Relaxed structures: Fm-3m Ir2P(100) on Pm-3m RbCaF3(100)

5 cells of Ir2P(100) on 4 of RbCaF3(100), with [031] along [010]; the film is strained by +1.5% and +1.5% in the plane and −0.3% along its normal. The learned potential PET-MAD placed the film on the substrate, for up to three pairs of terminations. DFT then relaxed up to 6 Å on each side of the interface, with the rest of the substrate held and the rest of the film rigid, and the same atoms of each slab alone.

The interface (20 Ca, 60 F, 50 Ir, 25 P and 20 Rb atoms), relaxed in r2SCAN+rVV10:
175
Lattice="8.8753 0 0 0 8.8753 0 0 0 48" pbc="T T F"
F 2.217 2.223 6.739
F 6.655 2.223 6.739
F 2.217 6.66 6.739
F 6.655 6.66 6.739
Rb 4.436 4.436 6.958
Rb 8.874 4.436 6.958
Rb 4.436 8.874 6.958
Rb 8.874 8.874 6.958
Ca 2.214 2.217 8.942
Ca 6.651 2.217 8.942
Ca 2.214 6.655 8.942
Ca 6.651 6.655 8.942
F 2.213 0 8.979
F 6.651 0 8.979
F 4.434 2.214 8.975
F 8.871 2.214 8.975
F 2.213 4.437 8.979
F 6.651 4.437 8.979
F 4.434 6.652 8.975
F 8.871 6.652 8.975
F 2.22 2.222 11.174
F 6.657 2.222 11.174
Rb 4.432 4.434 11.205
Rb 8.869 4.434 11.205
F 2.22 6.659 11.174
F 6.657 6.659 11.174
Rb 4.432 8.871 11.205
Rb 8.869 8.871 11.205
F 2.219 0 13.389
F 6.657 0 13.389
F 0 2.219 13.389
Ca 2.219 2.219 13.389
F 4.438 2.219 13.389
Ca 6.657 2.219 13.389
F 2.219 4.438 13.389
F 6.657 4.438 13.389
F 0 6.657 13.389
Ca 2.219 6.657 13.389
F 4.438 6.657 13.389
Ca 6.657 6.657 13.389
Rb 0 0 15.608
Rb 4.438 0 15.608
F 2.219 2.219 15.608
F 6.657 2.219 15.608
Rb 0 4.438 15.608
Rb 4.438 4.438 15.608
F 2.219 6.657 15.608
F 6.657 6.657 15.608
F 2.219 0 17.827
F 6.657 0 17.827
F 0 2.219 17.827
Ca 2.219 2.219 17.827
F 4.438 2.219 17.827
Ca 6.657 2.219 17.827
F 2.219 4.438 17.827
F 6.657 4.438 17.827
F 0 6.657 17.827
Ca 2.219 6.657 17.827
F 4.438 6.657 17.827
Ca 6.657 6.657 17.827
Rb 0 0 20.046
Rb 4.438 0 20.046
F 2.219 2.219 20.046
F 6.657 2.219 20.046
Rb 0 4.438 20.046
Rb 4.438 4.438 20.046
F 2.219 6.657 20.046
F 6.657 6.657 20.046
F 2.219 0 22.265
F 6.657 0 22.265
F 0 2.219 22.265
Ca 2.219 2.219 22.265
F 4.438 2.219 22.265
Ca 6.657 2.219 22.265
F 2.219 4.438 22.265
F 6.657 4.438 22.265
F 0 6.657 22.265
Ca 2.219 6.657 22.265
F 4.438 6.657 22.265
Ca 6.657 6.657 22.265
Rb 0.003 0.006 24.436
Rb 4.426 4.434 24.434
Rb 8.872 4.448 24.435
Rb 4.441 8.87 24.435
F 2.218 2.219 24.478
F 6.651 2.22 24.465
F 2.217 6.657 24.523
F 6.655 6.658 24.478
F 7.135 0.011 26.63
F 4.44 1.733 26.633
F 8.862 2.707 26.626
F 6.161 4.433 26.632
Ca 2.213 2.221 26.671
Ca 6.651 2.223 26.664
F 2.806 4.448 26.712
F 0.005 6.066 26.713
Ca 6.651 6.659 26.671
F 4.424 7.255 26.714
F 1.618 8.867 26.715
Ca 2.215 6.658 26.803
Ir 3.158 4.773 29.047
Ir 0.325 5.712 29.046
Ir 4.1 7.609 29.046
Ir 1.262 8.547 29.044
Ir 7.356 0.355 29.069
Ir 4.778 1.512 29.069
Ir 8.514 2.932 29.072
Ir 5.935 4.091 29.07
Ir 2.208 2.225 29.389
Ir 6.649 6.657 29.389
P 6.644 2.223 30.322
P 3.144 0.319 30.375
P 1.27 4.128 30.381
P 4.742 5.725 30.38
P 8.55 7.6 30.375
Ir 7.564 0.446 31.758
Ir 4.863 1.304 31.758
Ir 8.42 3.147 31.759
Ir 5.72 4.002 31.759
Ir 3.037 4.87 31.781
Ir 0.41 5.832 31.78
Ir 3.998 7.495 31.78
Ir 1.373 8.458 31.779
Ir 2.204 2.226 31.919
Ir 6.641 6.663 31.919
P 0.406 1.341 33.162
P 4.002 3.11 33.163
P 7.526 4.865 33.163
P 2.204 6.664 33.168
P 5.757 8.462 33.162
Ir 7.529 0.451 34.536
Ir 4.866 1.338 34.536
Ir 2.204 2.226 34.536
Ir 8.416 3.113 34.536
Ir 5.754 4.001 34.536
Ir 3.091 4.888 34.536
Ir 0.429 5.776 34.536
Ir 6.641 6.664 34.536
Ir 3.979 7.551 34.536
Ir 1.316 8.439 34.536
P 3.091 0.451 35.915
P 6.641 2.226 35.915
P 1.316 4.001 35.915
P 4.866 5.776 35.915
P 8.416 7.551 35.915
Ir 7.53 0.45 37.279
Ir 4.867 1.337 37.279
Ir 2.205 2.225 37.279
Ir 8.418 3.112 37.279
Ir 5.755 4 37.279
Ir 3.092 4.887 37.279
Ir 0.43 5.775 37.279
Ir 6.643 6.662 37.279
Ir 3.98 7.55 37.279
Ir 1.317 8.437 37.279
P 0.431 1.338 38.643
P 3.981 3.113 38.643
P 7.531 4.888 38.643
P 2.206 6.663 38.643
P 5.756 8.438 38.643
Ir 7.533 0.448 40.031
Ir 4.871 1.336 40.031
Ir 2.208 2.223 40.031
Ir 8.421 3.111 40.031
Ir 5.758 3.998 40.031
Ir 3.096 4.886 40.031
Ir 0.433 5.773 40.031
Ir 6.646 6.661 40.031
Ir 3.983 7.548 40.031
Ir 1.321 8.436 40.031
P 3.094 0.447 41.241
P 6.644 2.222 41.241
P 1.319 3.997 41.241
P 4.869 5.772 41.241
P 8.419 7.547 41.241

The strained slab of Fm-3m Ir2P(100) alone (50 Ir and 25 P atoms), relaxed in r2SCAN+rVV10:
75
Lattice="8.8753 0 0 0 8.8753 0 0 0 25.6" pbc="T T F"
Ir 7.534 0.456 6.741
Ir 4.868 1.339 6.741
Ir 2.209 2.231 6.741
Ir 8.418 3.114 6.741
Ir 5.759 4.006 6.741
Ir 3.093 4.889 6.741
Ir 0.434 5.781 6.741
Ir 6.643 6.664 6.741
Ir 3.984 7.556 6.741
Ir 1.318 8.44 6.741
P 3.09 0.454 7.989
P 6.64 2.229 7.989
P 1.315 4.004 7.989
P 4.865 5.779 7.989
P 8.415 7.554 7.989
Ir 7.524 0.453 9.415
Ir 4.862 1.341 9.415
Ir 2.198 2.228 9.415
Ir 8.412 3.116 9.415
Ir 5.748 4.003 9.415
Ir 3.087 4.891 9.415
Ir 0.423 5.778 9.415
Ir 6.637 6.666 9.415
Ir 3.973 7.553 9.415
Ir 1.311 8.441 9.415
P 0.422 1.341 10.771
P 3.973 3.116 10.771
P 7.523 4.891 10.771
P 2.197 6.666 10.771
P 5.748 8.441 10.771
Ir 7.522 0.453 12.141
Ir 4.86 1.341 12.141
Ir 2.197 2.228 12.141
Ir 8.41 3.116 12.141
Ir 5.747 4.003 12.141
Ir 3.084 4.891 12.141
Ir 0.422 5.779 12.141
Ir 6.635 6.666 12.141
Ir 3.972 7.554 12.141
Ir 1.309 8.441 12.141
P 3.084 0.453 13.519
P 6.635 2.228 13.519
P 1.309 4.003 13.519
P 4.86 5.779 13.519
P 8.41 7.554 13.519
Ir 7.523 0.452 14.884
Ir 4.861 1.34 14.884
Ir 2.198 2.227 14.884
Ir 8.411 3.115 14.884
Ir 5.748 4.002 14.884
Ir 3.086 4.89 14.884
Ir 0.423 5.777 14.884
Ir 6.636 6.665 14.884
Ir 3.973 7.553 14.884
Ir 1.311 8.44 14.884
P 0.424 1.34 16.248
P 3.974 3.115 16.248
P 7.525 4.89 16.248
P 2.2 6.665 16.248
P 5.75 8.441 16.248
Ir 7.526 0.45 17.636
Ir 4.864 1.338 17.636
Ir 2.201 2.225 17.636
Ir 8.415 3.113 17.636
Ir 5.751 4.001 17.636
Ir 3.089 4.888 17.636
Ir 0.426 5.776 17.636
Ir 6.639 6.663 17.636
Ir 3.976 7.551 17.636
Ir 1.314 8.438 17.636
P 3.088 0.45 18.845
P 6.638 2.225 18.845
P 1.312 4 18.845
P 4.863 5.775 18.845
P 8.413 7.55 18.845

The interface (20 Ca, 60 F, 50 Ir, 25 P and 20 Rb atoms), relaxed in r2SCAN+rVV10:
175
Lattice="8.8753 0 0 0 8.8753 0 0 0 48" pbc="T T F"
F 2.211 0 6.793
F 6.649 0 6.793
Ca 2.216 2.218 6.803
F 4.434 2.216 6.798
Ca 6.653 2.218 6.803
F 8.872 2.216 6.798
F 2.211 4.437 6.793
F 6.649 4.437 6.793
Ca 2.216 6.655 6.803
F 4.434 6.654 6.798
Ca 6.653 6.655 6.803
F 8.872 6.654 6.798
Rb 4.434 0 8.94
Rb 8.872 0 8.94
Rb 4.434 4.438 8.94
Rb 8.872 4.438 8.94
F 2.22 2.219 8.961
F 6.658 2.219 8.961
F 2.22 6.656 8.961
F 6.658 6.656 8.961
F 2.219 0 11.183
F 6.657 0 11.183
F 0 2.219 11.183
Ca 2.219 2.219 11.183
F 4.438 2.219 11.183
Ca 6.657 2.219 11.183
F 2.219 4.438 11.183
F 6.657 4.438 11.183
F 0 6.657 11.183
Ca 2.219 6.657 11.183
F 4.438 6.657 11.183
Ca 6.657 6.657 11.183
Rb 0 0 13.402
Rb 4.438 0 13.402
F 2.219 2.219 13.402
F 6.657 2.219 13.402
Rb 0 4.438 13.402
Rb 4.438 4.438 13.402
F 2.219 6.657 13.402
F 6.657 6.657 13.402
F 2.219 0 15.621
F 6.657 0 15.621
F 0 2.219 15.621
Ca 2.219 2.219 15.621
F 4.438 2.219 15.621
Ca 6.657 2.219 15.621
F 2.219 4.438 15.621
F 6.657 4.438 15.621
F 0 6.657 15.621
Ca 2.219 6.657 15.621
F 4.438 6.657 15.621
Ca 6.657 6.657 15.621
Rb 0 0 17.84
Rb 4.438 0 17.84
F 2.219 2.219 17.84
F 6.657 2.219 17.84
Rb 0 4.438 17.84
Rb 4.438 4.438 17.84
F 2.219 6.657 17.84
F 6.657 6.657 17.84
F 2.219 0 20.058
F 6.657 0 20.058
F 0 2.219 20.058
Ca 2.219 2.219 20.058
F 4.438 2.219 20.058
Ca 6.657 2.219 20.058
F 2.219 4.438 20.058
F 6.657 4.438 20.058
F 0 6.657 20.058
Ca 2.219 6.657 20.058
F 4.438 6.657 20.058
Ca 6.657 6.657 20.058
Rb 4.445 0.024 22.209
Rb 4.429 4.42 22.207
Rb 0.007 4.46 22.207
Rb 8.866 8.856 22.209
F 6.545 2.185 22.273
F 2.333 2.258 22.271
F 2.102 6.624 22.271
F 6.766 6.695 22.274
F 0.001 2.229 24.198
F 4.434 6.656 24.198
F 2.217 0.005 24.328
F 6.654 4.442 24.33
F 2.217 4.443 24.446
F 6.656 0.004 24.454
Ca 2.208 2.21 24.484
Ca 6.67 2.238 24.487
Ca 6.64 6.647 24.488
Ca 2.226 6.676 24.483
F 4.44 2.218 24.563
F 8.87 6.668 24.565
Rb 8.837 0.114 26.285
Rb 0.038 4.383 26.285
Rb 4.395 4.501 26.284
Rb 4.478 8.775 26.286
F 1.81 2.083 26.701
F 7.085 2.4 26.705
F 6.215 6.489 26.707
F 2.621 6.813 26.7
Ir 1.468 1.822 28.995
Ir 7.405 2.638 29.01
Ir 5.891 6.258 29.008
Ir 2.954 7.084 28.993
Ir 6.654 0.015 29.178
Ir 4.061 0.86 29.216
Ir 4.809 3.489 29.209
Ir 2.21 4.452 29.224
Ir 8.486 5.399 29.212
Ir 0.358 8.025 29.216
P 2.206 0.01 30.35
P 0.362 3.431 30.28
P 4.059 5.466 30.27
P 5.784 1.793 30.492
P 7.502 7.101 30.491
Ir 1.321 1.757 31.74
Ir 3.085 7.13 31.738
Ir 6.64 0.008 31.845
Ir 7.55 2.662 31.766
Ir 4.878 3.589 31.837
Ir 2.197 4.444 31.825
Ir 8.398 5.305 31.839
Ir 5.732 6.232 31.765
Ir 3.981 0.918 31.854
Ir 0.425 7.974 31.855
P 8.434 0.905 33.171
P 3.073 2.689 33.158
P 6.638 4.446 33.172
P 1.33 6.203 33.158
P 4.844 7.987 33.17
Ir 6.638 0.008 34.54
Ir 3.976 0.896 34.54
Ir 1.313 1.783 34.54
Ir 7.526 2.671 34.54
Ir 4.864 3.558 34.54
Ir 2.201 4.446 34.54
Ir 8.414 5.333 34.54
Ir 5.751 6.221 34.54
Ir 3.088 7.108 34.54
Ir 0.426 7.996 34.54
P 2.201 0.008 35.918
P 5.751 1.783 35.918
P 0.426 3.558 35.918
P 3.976 5.333 35.918
P 7.526 7.108 35.918
Ir 6.64 0.007 37.283
Ir 3.977 0.894 37.282
Ir 1.315 1.782 37.283
Ir 7.527 2.67 37.282
Ir 4.865 3.557 37.283
Ir 2.202 4.444 37.282
Ir 8.415 5.332 37.283
Ir 5.752 6.22 37.282
Ir 3.09 7.107 37.283
Ir 0.427 7.995 37.282
P 8.416 0.895 38.647
P 3.091 2.67 38.647
P 6.641 4.445 38.647
P 1.316 6.22 38.647
P 4.866 7.995 38.647
Ir 6.643 0.005 40.035
Ir 3.981 0.893 40.035
Ir 1.317 1.78 40.035
Ir 7.531 2.668 40.035
Ir 4.868 3.555 40.035
Ir 2.206 4.443 40.035
Ir 8.418 5.33 40.035
Ir 5.756 6.218 40.035
Ir 3.093 7.106 40.035
Ir 0.431 7.993 40.035
P 2.204 0.004 41.244
P 5.754 1.78 41.244
P 0.429 3.555 41.244
P 3.979 5.33 41.244
P 7.529 7.105 41.244

The interface (20 Ca, 60 F, 50 Ir, 25 P and 20 Rb atoms), relaxed in r2SCAN+rVV10:
175
Lattice="8.8753 0 0 0 8.8753 0 0 0 50.4" pbc="T T F"
F 2.217 2.223 7.668
F 6.655 2.223 7.668
F 2.217 6.66 7.668
F 6.655 6.66 7.668
Rb 4.436 4.436 7.887
Rb 8.874 4.436 7.887
Rb 4.436 8.874 7.887
Rb 8.874 8.874 7.887
F 2.213 0 9.908
F 6.651 0 9.908
Ca 2.214 2.217 9.871
F 4.434 2.214 9.904
Ca 6.651 2.217 9.871
F 8.871 2.214 9.904
F 2.213 4.437 9.908
F 6.651 4.437 9.908
Ca 2.214 6.655 9.871
F 4.434 6.652 9.904
Ca 6.651 6.655 9.871
F 8.871 6.652 9.904
F 2.22 2.222 12.103
F 6.657 2.222 12.103
Rb 4.432 4.434 12.134
Rb 8.869 4.434 12.134
F 2.22 6.659 12.103
F 6.657 6.659 12.103
Rb 4.432 8.871 12.134
Rb 8.869 8.871 12.134
F 2.219 0 14.319
F 6.657 0 14.319
F 0 2.219 14.319
Ca 2.219 2.219 14.319
F 4.438 2.219 14.319
Ca 6.657 2.219 14.319
F 2.219 4.438 14.319
F 6.657 4.438 14.319
F 0 6.657 14.319
Ca 2.219 6.657 14.319
F 4.438 6.657 14.319
Ca 6.657 6.657 14.319
Rb 0 0 16.537
Rb 4.438 0 16.537
F 2.219 2.219 16.537
F 6.657 2.219 16.537
Rb 0 4.438 16.537
Rb 4.438 4.438 16.537
F 2.219 6.657 16.537
F 6.657 6.657 16.537
F 2.219 0 18.756
F 6.657 0 18.756
F 0 2.219 18.756
Ca 2.219 2.219 18.756
F 4.438 2.219 18.756
Ca 6.657 2.219 18.756
F 2.219 4.438 18.756
F 6.657 4.438 18.756
F 0 6.657 18.756
Ca 2.219 6.657 18.756
F 4.438 6.657 18.756
Ca 6.657 6.657 18.756
Rb 0 0 20.975
Rb 4.438 0 20.975
F 2.219 2.219 20.975
F 6.657 2.219 20.975
Rb 0 4.438 20.975
Rb 4.438 4.438 20.975
F 2.219 6.657 20.975
F 6.657 6.657 20.975
F 2.219 0 23.194
F 6.657 0 23.194
F 0 2.219 23.194
Ca 2.219 2.219 23.194
F 4.438 2.219 23.194
Ca 6.657 2.219 23.194
F 2.219 4.438 23.194
F 6.657 4.438 23.194
F 0 6.657 23.194
Ca 2.219 6.657 23.194
F 4.438 6.657 23.194
Ca 6.657 6.657 23.194
F 2.267 2.239 25.409
F 6.63 2.26 25.423
Rb 0.011 4.436 25.45
Rb 4.441 4.434 25.445
F 2.226 6.623 25.426
F 6.646 6.625 25.433
Rb 4.445 0.003 25.452
Rb 0.008 8.873 25.458
F 6.664 0.004 27.525
F 0.016 2.208 27.498
F 2.229 8.862 27.519
Ca 2.245 2.208 27.567
F 4.459 2.219 27.622
Ca 6.674 2.235 27.59
F 2.225 4.428 27.607
Ca 2.223 6.639 27.595
F 4.44 6.651 27.614
Ca 6.648 6.661 27.603
F 8.874 6.661 27.572
F 6.67 4.448 27.657
P 6.71 0.775 30.523
P 1.374 2.56 30.542
P 4.926 4.331 30.51
P 8.49 6.099 30.515
P 3.167 7.892 30.518
Ir 2.272 0.782 31.72
Ir 8.478 1.664 31.721
Ir 5.821 2.56 31.708
Ir 3.162 3.448 31.719
Ir 0.491 4.336 31.719
Ir 6.706 5.221 31.706
Ir 4.048 6.104 31.711
Ir 1.387 6.994 31.704
Ir 7.598 7.876 31.705
Ir 4.934 8.768 31.713
P 4.051 1.665 33.11
P 7.595 3.446 33.109
P 2.268 5.224 33.109
P 5.825 6.996 33.105
P 0.494 8.762 33.108
Ir 2.271 0.782 34.495
Ir 8.485 1.669 34.496
Ir 5.822 2.556 34.49
Ir 3.161 3.443 34.493
Ir 0.499 4.33 34.496
Ir 6.709 5.218 34.489
Ir 4.048 6.105 34.49
Ir 1.386 6.994 34.49
Ir 7.597 7.881 34.491
Ir 4.934 8.768 34.495
P 6.71 0.781 35.87
P 1.385 2.556 35.87
P 4.935 4.331 35.87
P 8.485 6.106 35.87
P 3.16 7.881 35.87
Ir 2.272 0.781 37.249
Ir 8.485 1.668 37.249
Ir 5.822 2.556 37.249
Ir 3.16 3.443 37.249
Ir 0.497 4.331 37.249
Ir 6.71 5.218 37.249
Ir 4.047 6.106 37.249
Ir 1.385 6.993 37.249
Ir 7.598 7.881 37.249
Ir 4.935 8.768 37.249
P 4.048 1.67 38.615
P 7.598 3.445 38.615
P 2.273 5.22 38.615
P 5.823 6.995 38.615
P 0.498 8.77 38.615
Ir 2.273 0.781 39.975
Ir 8.487 1.669 39.974
Ir 5.823 2.556 39.975
Ir 3.162 3.444 39.974
Ir 0.498 4.331 39.975
Ir 6.712 5.219 39.974
Ir 4.048 6.106 39.975
Ir 1.387 6.994 39.974
Ir 7.598 7.881 39.975
Ir 4.937 8.769 39.974
P 6.718 0.782 41.404
P 1.393 2.558 41.404
P 4.943 4.333 41.404
P 8.493 6.108 41.404
P 3.168 7.883 41.404
Ir 2.292 0.781 42.634
Ir 8.5 1.663 42.634
Ir 5.843 2.556 42.634
Ir 3.175 3.438 42.634
Ir 0.517 4.332 42.634
Ir 6.725 5.213 42.634
Ir 4.067 6.106 42.634
Ir 1.399 6.988 42.634
Ir 7.618 7.882 42.634
Ir 4.95 8.763 42.634

The strained slab of Fm-3m Ir2P(100) alone (50 Ir and 25 P atoms), relaxed in r2SCAN+rVV10:
75
Lattice="8.8753 0 0 0 8.8753 0 0 0 25.6" pbc="T T F"
P 6.719 0.776 6.736
P 1.394 2.551 6.736
P 4.944 4.326 6.736
P 8.494 6.101 6.736
P 3.169 7.877 6.736
Ir 2.281 0.776 7.928
Ir 8.494 1.664 7.928
Ir 5.831 2.551 7.928
Ir 3.169 3.439 7.928
Ir 0.506 4.327 7.928
Ir 6.719 5.214 7.928
Ir 4.056 6.102 7.928
Ir 1.394 6.989 7.928
Ir 7.606 7.877 7.928
Ir 4.944 8.764 7.928
P 4.056 1.664 9.322
P 7.606 3.439 9.322
P 2.281 5.214 9.322
P 5.831 6.989 9.322
P 0.506 8.764 9.322
Ir 2.281 0.777 10.707
Ir 8.494 1.665 10.707
Ir 5.831 2.552 10.707
Ir 3.169 3.44 10.707
Ir 0.506 4.327 10.707
Ir 6.719 5.215 10.707
Ir 4.056 6.102 10.707
Ir 1.393 6.99 10.707
Ir 7.606 7.877 10.707
Ir 4.944 8.765 10.707
P 6.719 0.777 12.085
P 1.393 2.552 12.085
P 4.943 4.327 12.085
P 8.494 6.102 12.085
P 3.168 7.877 12.085
Ir 2.281 0.777 13.464
Ir 8.494 1.665 13.464
Ir 5.831 2.552 13.464
Ir 3.168 3.44 13.464
Ir 0.506 4.327 13.464
Ir 6.719 5.215 13.464
Ir 4.056 6.102 13.464
Ir 1.393 6.99 13.464
Ir 7.606 7.877 13.464
Ir 4.943 8.765 13.464
P 4.057 1.666 14.83
P 7.607 3.441 14.83
P 2.281 5.216 14.83
P 5.832 6.991 14.83
P 0.506 8.766 14.83
Ir 2.282 0.777 16.19
Ir 8.496 1.665 16.189
Ir 5.832 2.552 16.19
Ir 3.171 3.441 16.189
Ir 0.507 4.327 16.19
Ir 6.721 5.216 16.189
Ir 4.057 6.103 16.19
Ir 1.395 6.991 16.189
Ir 7.607 7.878 16.19
Ir 4.946 8.766 16.189
P 6.727 0.779 17.619
P 1.402 2.554 17.619
P 4.952 4.329 17.619
P 8.502 6.104 17.619
P 3.177 7.879 17.619
Ir 2.301 0.778 18.849
Ir 8.508 1.66 18.849
Ir 5.851 2.553 18.849
Ir 3.183 3.435 18.849
Ir 0.526 4.328 18.849
Ir 6.733 5.21 18.849
Ir 4.076 6.103 18.849
Ir 1.408 6.985 18.849
Ir 7.626 7.878 18.849
Ir 4.958 8.76 18.849
